Relaxed structures from a DFT study of C6H6 adsorbed on Si-terminated tetragonal MoSi2(112)

They can include metastable forms and reference structures, such as a clean host or a free molecule. Learned potentials proposed many of the starting structures, and made any amorphous part.

A slab (C6H6Mo24Si60), relaxed in rev-vdW-DF2 with the first 48 atoms held:
96
Lattice="12.8556 0 0 -3.222 9.6417 0 0 0 25" pbc="T T F"
Si 3.178 3.18 6
Si 9.606 3.18 6
Si -0.039 6.394 6
Si 6.389 6.394 6
Si 3.172 9.608 6
Si 9.6 9.608 6
Si 5.609 2.397 6.673
Si 12.036 2.397 6.673
Si 2.392 5.611 6.673
Si 8.82 5.611 6.673
Si -0.825 8.825 6.673
Si 5.603 8.825 6.673
Mo 1.581 1.583 7.321
Mo 8.009 1.583 7.321
Mo 4.793 4.797 7.321
Mo 11.22 4.797 7.321
Mo 1.576 8.011 7.321
Mo 8.004 8.011 7.321
Si 3.982 0.769 7.968
Si 10.41 0.769 7.968
Si 0.765 3.983 7.968
Si 7.193 3.983 7.968
Si 3.977 7.197 7.968
Si 10.404 7.197 7.968
Si 3.196 3.199 8.641
Si 9.624 3.199 8.641
Si -0.02 6.413 8.641
Si 6.407 6.413 8.641
Si 3.191 9.627 8.641
Si 9.619 9.627 8.641
Mo 5.597 2.385 9.289
Mo 12.024 2.385 9.289
Mo 2.38 5.599 9.289
Mo 8.808 5.599 9.289
Mo -0.836 8.813 9.289
Mo 5.591 8.813 9.289
Si 1.57 1.571 9.937
Si 7.997 1.571 9.937
Si 4.781 4.785 9.937
Si 11.209 4.785 9.937
Si 1.564 7.999 9.937
Si 7.992 7.999 9.937
Si 4 0.787 10.609
Si 10.428 0.787 10.609
Si 0.784 4.001 10.609
Si 7.212 4.001 10.609
Si 3.995 7.215 10.609
Si 10.423 7.215 10.609
Mo 3.195 3.196 11.249
Mo 9.61 9.617 11.239
Mo 9.621 3.191 11.269
Mo -0.031 6.411 11.266
Mo 6.403 6.405 11.26
Mo 3.189 9.615 11.255
Si 5.614 2.401 11.843
Si 2.4 5.616 11.84
Si 8.822 5.615 11.843
Si 5.595 8.842 11.846
Si 12.038 2.402 11.862
Si -0.814 8.821 11.857
Si 4.789 4.79 12.738
Si 11.249 4.779 12.75
Si 8.002 7.985 12.696
Si 1.575 1.569 12.751
Si 8.01 1.575 12.754
Si 1.564 8.017 12.776
Mo 4.01 0.804 13.143
Mo 10.46 0.802 13.171
Mo 0.807 4.012 13.153
Mo 7.236 4.019 13.172
Mo -2.417 7.239 13.169
Mo 4.016 7.234 13.173
Si 9.57 9.551 13.812
Si 9.671 3.133 13.871
Si 3.185 3.173 13.857
Si -0.047 6.43 13.874
Si 6.421 6.35 13.861
Si 3.193 9.599 13.854
Si 5.67 2.396 14.303
Si 9.055 5.503 14.301
Si 2.415 5.649 14.295
Si 5.839 8.716 14.307
Si -0.499 2.254 14.486
Si -0.884 9.026 14.475
C -0.134 1.859 16.427
C -1.286 9.402 16.414
C 2.256 1.197 16.648
C -2.721 9.103 16.644
C 12.403 0.428 16.654
C 1.309 2.158 16.653
H 11.356 0.153 16.799
H 3.304 1.463 16.808
H 1.592 3.201 16.819
H 9.845 8.058 16.779
H -0.8 2.538 16.985
H -0.617 8.724 16.968

A slab (C6H6Mo24Si60), relaxed in rev-vdW-DF2 with the first 48 atoms held:
96
Lattice="12.8556 0 0 -3.222 9.6417 0 0 0 25" pbc="T T F"
Si 3.178 3.18 6
Si 9.606 3.18 6
Si -0.039 6.394 6
Si 6.389 6.394 6
Si 3.172 9.608 6
Si 9.6 9.608 6
Si 5.609 2.397 6.673
Si 12.036 2.397 6.673
Si 2.392 5.611 6.673
Si 8.82 5.611 6.673
Si -0.825 8.825 6.673
Si 5.603 8.825 6.673
Mo 1.581 1.583 7.321
Mo 8.009 1.583 7.321
Mo 4.793 4.797 7.321
Mo 11.22 4.797 7.321
Mo 1.576 8.011 7.321
Mo 8.004 8.011 7.321
Si 3.982 0.769 7.968
Si 10.41 0.769 7.968
Si 0.765 3.983 7.968
Si 7.193 3.983 7.968
Si 3.977 7.197 7.968
Si 10.404 7.197 7.968
Si 3.196 3.199 8.641
Si 9.624 3.199 8.641
Si -0.02 6.413 8.641
Si 6.407 6.413 8.641
Si 3.191 9.627 8.641
Si 9.619 9.627 8.641
Mo 5.597 2.385 9.289
Mo 12.024 2.385 9.289
Mo 2.38 5.599 9.289
Mo 8.808 5.599 9.289
Mo -0.836 8.813 9.289
Mo 5.591 8.813 9.289
Si 1.57 1.571 9.937
Si 7.997 1.571 9.937
Si 4.781 4.785 9.937
Si 11.209 4.785 9.937
Si 1.564 7.999 9.937
Si 7.992 7.999 9.937
Si 4 0.787 10.609
Si 10.428 0.787 10.609
Si 0.784 4.001 10.609
Si 7.212 4.001 10.609
Si 3.995 7.215 10.609
Si 10.423 7.215 10.609
Mo 3.188 3.19 11.262
Mo 9.617 3.189 11.263
Mo -0.026 6.403 11.267
Mo 6.4 6.403 11.263
Mo 3.183 9.616 11.262
Mo 9.609 9.617 11.257
Si 8.816 5.618 11.844
Si -0.827 8.837 11.832
Si 5.61 2.404 11.85
Si 12.037 2.401 11.854
Si 2.393 5.615 11.854
Si 5.603 8.831 11.854
Si 1.588 1.57 12.737
Si 8.018 1.569 12.732
Si 4.802 4.785 12.732
Si 11.232 4.783 12.725
Si 1.592 7.999 12.723
Si 8.013 7.999 12.732
Mo 4.024 0.807 13.166
Mo 10.454 0.808 13.17
Mo 0.808 4.021 13.171
Mo 7.234 4.021 13.169
Mo -2.409 7.238 13.16
Mo 4.019 7.237 13.169
Si 9.648 3.148 13.861
Si 3.221 3.151 13.86
Si -0.001 6.361 13.865
Si 6.432 6.366 13.861
Si 3.215 9.58 13.859
Si 9.644 9.575 13.857
Si -0.607 2.301 14.334
Si 5.815 2.304 14.329
Si 2.605 5.518 14.335
Si 9.041 5.515 14.308
Si -0.616 8.723 14.296
Si 5.814 8.733 14.338
H 1.819 1.063 17.064
C 1.455 0.04 17.189
H 12.227 0.614 17.198
H 0.218 8.82 17.246
C -0.855 8.62 17.266
C -3.139 9.429 17.257
C -1.321 7.308 17.426
H 8.181 7.921 17.434
C 9.255 8.118 17.397
H -0.61 6.482 17.492
C 10.164 7.06 17.483
H 9.8 6.037 17.597

A slab (C6H6Mo24Si60), relaxed in rev-vdW-DF2 with the first 48 atoms held:
96
Lattice="12.8556 0 0 -3.222 9.6417 0 0 0 25" pbc="T T F"
Si 3.178 3.18 6
Si 9.606 3.18 6
Si -0.039 6.394 6
Si 6.389 6.394 6
Si 3.172 9.608 6
Si 9.6 9.608 6
Si 5.609 2.397 6.673
Si 12.036 2.397 6.673
Si 2.392 5.611 6.673
Si 8.82 5.611 6.673
Si -0.825 8.825 6.673
Si 5.603 8.825 6.673
Mo 1.581 1.583 7.321
Mo 8.009 1.583 7.321
Mo 4.793 4.797 7.321
Mo 11.22 4.797 7.321
Mo 1.576 8.011 7.321
Mo 8.004 8.011 7.321
Si 3.982 0.769 7.968
Si 10.41 0.769 7.968
Si 0.765 3.983 7.968
Si 7.193 3.983 7.968
Si 3.977 7.197 7.968
Si 10.404 7.197 7.968
Si 3.196 3.199 8.641
Si 9.624 3.199 8.641
Si -0.02 6.413 8.641
Si 6.407 6.413 8.641
Si 3.191 9.627 8.641
Si 9.619 9.627 8.641
Mo 5.597 2.385 9.289
Mo 12.024 2.385 9.289
Mo 2.38 5.599 9.289
Mo 8.808 5.599 9.289
Mo -0.836 8.813 9.289
Mo 5.591 8.813 9.289
Si 1.57 1.571 9.937
Si 7.997 1.571 9.937
Si 4.781 4.785 9.937
Si 11.209 4.785 9.937
Si 1.564 7.999 9.937
Si 7.992 7.999 9.937
Si 4 0.787 10.609
Si 10.428 0.787 10.609
Si 0.784 4.001 10.609
Si 7.212 4.001 10.609
Si 3.995 7.215 10.609
Si 10.423 7.215 10.609
Mo 3.206 9.612 11.246
Mo 3.182 3.209 11.253
Mo 9.621 3.191 11.259
Mo -0.027 6.404 11.271
Mo 6.401 6.404 11.262
Mo 9.609 9.617 11.271
Si 12.035 2.404 11.847
Si 2.389 5.62 11.846
Si 5.598 8.831 11.846
Si 5.627 2.397 11.877
Si 8.816 5.614 11.856
Si -0.829 8.827 11.858
Si 1.599 1.562 12.738
Si 4.808 4.78 12.717
Si 11.228 4.785 12.732
Si 1.574 8.011 12.748
Si 8.011 7.996 12.739
Si 8.005 1.579 12.75
Mo 4.018 0.796 13.054
Mo 10.448 0.802 13.171
Mo 0.808 4.026 13.181
Mo 7.219 4.002 13.184
Mo -2.409 7.234 13.191
Mo 4.013 7.229 13.173
Si 3.143 9.601 13.85
Si 3.224 3.094 13.853
Si 9.631 3.143 13.857
Si -0.019 6.389 13.865
Si 6.423 6.351 13.862
Si -3.193 9.566 13.876
Si -0.613 2.298 14.311
Si 2.595 5.507 14.305
Si 9.001 5.523 14.317
Si 5.776 8.74 14.307
Si 5.638 2.291 14.521
Si -0.498 8.775 14.461
C -0.08 9.224 16.395
C 5.15 1.768 16.45
C 5.511 0.334 16.618
C 2.778 1.001 16.648
C 1.373 8.975 16.588
C 3.695 1.997 16.671
H 1.703 7.939 16.71
H 6.559 0.092 16.815
H 1.723 1.236 16.814
H 3.369 3.017 16.895
H -0.706 8.517 16.965
H 5.774 2.429 17.073

A slab (C6H6Mo24Si60), relaxed in rev-vdW-DF2 with the first 48 atoms held:
96
Lattice="12.8556 0 0 -3.222 9.6417 0 0 0 25" pbc="T T F"
Si 3.178 3.18 6
Si 9.606 3.18 6
Si -0.039 6.394 6
Si 6.389 6.394 6
Si 3.172 9.608 6
Si 9.6 9.608 6
Si 5.609 2.397 6.673
Si 12.036 2.397 6.673
Si 2.392 5.611 6.673
Si 8.82 5.611 6.673
Si -0.825 8.825 6.673
Si 5.603 8.825 6.673
Mo 1.581 1.583 7.321
Mo 8.009 1.583 7.321
Mo 4.793 4.797 7.321
Mo 11.22 4.797 7.321
Mo 1.576 8.011 7.321
Mo 8.004 8.011 7.321
Si 3.982 0.769 7.968
Si 10.41 0.769 7.968
Si 0.765 3.983 7.968
Si 7.193 3.983 7.968
Si 3.977 7.197 7.968
Si 10.404 7.197 7.968
Si 3.196 3.199 8.641
Si 9.624 3.199 8.641
Si -0.02 6.413 8.641
Si 6.407 6.413 8.641
Si 3.191 9.627 8.641
Si 9.619 9.627 8.641
Mo 5.597 2.385 9.289
Mo 12.024 2.385 9.289
Mo 2.38 5.599 9.289
Mo 8.808 5.599 9.289
Mo -0.836 8.813 9.289
Mo 5.591 8.813 9.289
Si 1.57 1.571 9.937
Si 7.997 1.571 9.937
Si 4.781 4.785 9.937
Si 11.209 4.785 9.937
Si 1.564 7.999 9.937
Si 7.992 7.999 9.937
Si 4 0.787 10.609
Si 10.428 0.787 10.609
Si 0.784 4.001 10.609
Si 7.212 4.001 10.609
Si 3.995 7.215 10.609
Si 10.423 7.215 10.609
Mo 3.187 3.19 11.262
Mo 9.617 3.188 11.262
Mo -0.027 6.404 11.264
Mo 6.399 6.404 11.261
Mo 3.183 9.615 11.26
Mo 9.611 9.618 11.263
Si 5.608 2.409 11.829
Si 8.821 5.619 11.85
Si -0.829 8.833 11.843
Si 12.036 2.403 11.853
Si 2.393 5.615 11.857
Si 5.604 8.829 11.855
Si 1.59 1.573 12.734
Si 8.022 1.57 12.729
Si 4.8 4.786 12.734
Si 11.229 4.783 12.733
Si 1.588 7.998 12.725
Si 8.011 7.998 12.733
Mo 4.026 0.811 13.164
Mo 10.45 0.808 13.169
Mo 0.809 4.023 13.17
Mo 7.236 4.021 13.165
Mo -2.411 7.235 13.169
Mo 4.019 7.235 13.172
Si 3.222 3.151 13.861
Si 9.648 3.153 13.86
Si 0.004 6.361 13.863
Si 6.433 6.364 13.858
Si 3.213 9.575 13.854
Si 9.641 9.582 13.861
Si -0.616 2.31 14.335
Si 5.824 2.293 14.291
Si 2.6 5.519 14.344
Si 9.024 5.521 14.329
Si -0.603 8.728 14.303
Si 5.813 8.732 14.339
H 7.551 1.142 17.054
C 6.466 1.111 17.176
C 5.732 2.307 17.212
H 6.251 3.266 17.157
H 3.151 8.596 17.245
C 2.584 9.528 17.285
C 4.341 2.271 17.38
H 3.773 3.203 17.417
C 1.195 9.497 17.435
C 3.686 1.046 17.485
H 0.68 8.537 17.515
H 2.601 1.015 17.597

A slab (C6H6Mo24Si60), relaxed in rev-vdW-DF2 with the first 48 atoms held:
96
Lattice="12.8556 0 0 -3.222 9.6417 0 0 0 25" pbc="T T F"
Si 3.178 3.18 6
Si 9.606 3.18 6
Si -0.039 6.394 6
Si 6.389 6.394 6
Si 3.172 9.608 6
Si 9.6 9.608 6
Si 5.609 2.397 6.673
Si 12.036 2.397 6.673
Si 2.392 5.611 6.673
Si 8.82 5.611 6.673
Si -0.825 8.825 6.673
Si 5.603 8.825 6.673
Mo 1.581 1.583 7.321
Mo 8.009 1.583 7.321
Mo 4.793 4.797 7.321
Mo 11.22 4.797 7.321
Mo 1.576 8.011 7.321
Mo 8.004 8.011 7.321
Si 3.982 0.769 7.968
Si 10.41 0.769 7.968
Si 0.765 3.983 7.968
Si 7.193 3.983 7.968
Si 3.977 7.197 7.968
Si 10.404 7.197 7.968
Si 3.196 3.199 8.641
Si 9.624 3.199 8.641
Si -0.02 6.413 8.641
Si 6.407 6.413 8.641
Si 3.191 9.627 8.641
Si 9.619 9.627 8.641
Mo 5.597 2.385 9.289
Mo 12.024 2.385 9.289
Mo 2.38 5.599 9.289
Mo 8.808 5.599 9.289
Mo -0.836 8.813 9.289
Mo 5.591 8.813 9.289
Si 1.57 1.571 9.937
Si 7.997 1.571 9.937
Si 4.781 4.785 9.937
Si 11.209 4.785 9.937
Si 1.564 7.999 9.937
Si 7.992 7.999 9.937
Si 4 0.787 10.609
Si 10.428 0.787 10.609
Si 0.784 4.001 10.609
Si 7.212 4.001 10.609
Si 3.995 7.215 10.609
Si 10.423 7.215 10.609
Mo 3.189 3.19 11.26
Mo 9.614 3.192 11.266
Mo -0.032 6.406 11.261
Mo 6.398 6.406 11.261
Mo 3.182 9.618 11.262
Mo 9.61 9.617 11.261
Si 12.05 2.391 11.826
Si 2.402 5.614 11.845
Si 5.612 2.398 11.854
Si 8.824 5.612 11.856
Si -0.819 8.826 11.856
Si 5.609 8.823 11.85
Si 1.571 1.588 12.748
Si 7.995 1.59 12.727
Si 4.782 4.803 12.735
Si 11.209 4.813 12.728
Si 1.564 8.02 12.735
Si 7.993 8.018 12.734
Mo 4.021 0.81 13.171
Mo 10.45 0.809 13.168
Mo 0.806 4.025 13.157
Mo 7.232 4.024 13.17
Mo -2.41 7.236 13.172
Mo 4.018 7.239 13.172
Si 6.375 0.009 13.858
Si 12.8 0.007 13.857
Si 3.157 3.221 13.856
Si 9.572 3.215 13.859
Si -0.055 6.431 13.858
Si 6.37 6.437 13.857
Si 5.544 2.574 14.341
Si 11.943 2.62 14.286
Si 2.328 5.782 14.319
Si 8.743 5.802 14.342
Si -0.89 9 14.345
Si 5.531 9.022 14.329
H 10.726 2.083 17.034
H -0.021 0.759 17.078
C 0.021 1.849 17.141
C 11.688 2.596 17.098
C -1.122 3.994 17.202
H 10.808 4.573 17.174
H 2.175 1.922 17.262
C 1.249 2.5 17.251
C 1.29 3.894 17.331
C 0.107 4.64 17.314
H 2.252 4.404 17.412
H 0.148 5.729 17.381
